Relaxed crystal structures

SrAgP (P63/mmc), relaxed in HSE06:
{"group": "P6_3/mmc", "cell": {"a": 4.418, "c": 8.311}, "sites": [["Sr", "2a", 0, 0, 0], ["Ag", "2d", "1/3", "2/3", 0.75], ["P", "2c", "1/3", "2/3", 0.25]]}

NaSrP (P63/mmc), relaxed in HSE06:
{"group": "P6_3/mmc", "cell": {"a": 4.739, "c": 7.766}, "sites": [["Sr", "2a", 0, 0, 0], ["Na", "2d", "1/3", "2/3", 0.75], ["P", "2c", "1/3", "2/3", 0.25]]}

SrAuP (P63/mmc), relaxed in HSE06:
{"group": "P6_3/mmc", "cell": {"a": 4.344, "c": 8.492}, "sites": [["Sr", "2a", 0, 0, 0], ["Au", "2d", "1/3", "2/3", 0.75], ["P", "2c", "1/3", "2/3", 0.25]]}

SrMg2P2 (I4/mmm), relaxed in HSE06:
{"group": "I4/mmm", "cell": {"a": 4.152, "c": 13.095}, "sites": [["Sr", "2a", 0, 0, 0], ["Mg", "4d", 0, 0.5, 0.25], ["P", "4e", 0, 0, 0.3656]]}

SrAgP (P-6m2), relaxed in HSE06:
{"group": "P-6m2", "cell": {"a": 4.376, "c": 4.294}, "sites": [["Sr", "1a", 0, 0, 0], ["Ag", "1d", "1/3", "2/3", 0.5], ["P", "1f", "2/3", "1/3", 0.5]]}

LiSrP (P-6m2), relaxed in HSE06:
{"group": "P-6m2", "cell": {"a": 4.271, "c": 4.238}, "sites": [["Sr", "1a", 0, 0, 0], ["Li", "1d", "1/3", "2/3", 0.5], ["P", "1f", "2/3", "1/3", 0.5]]}
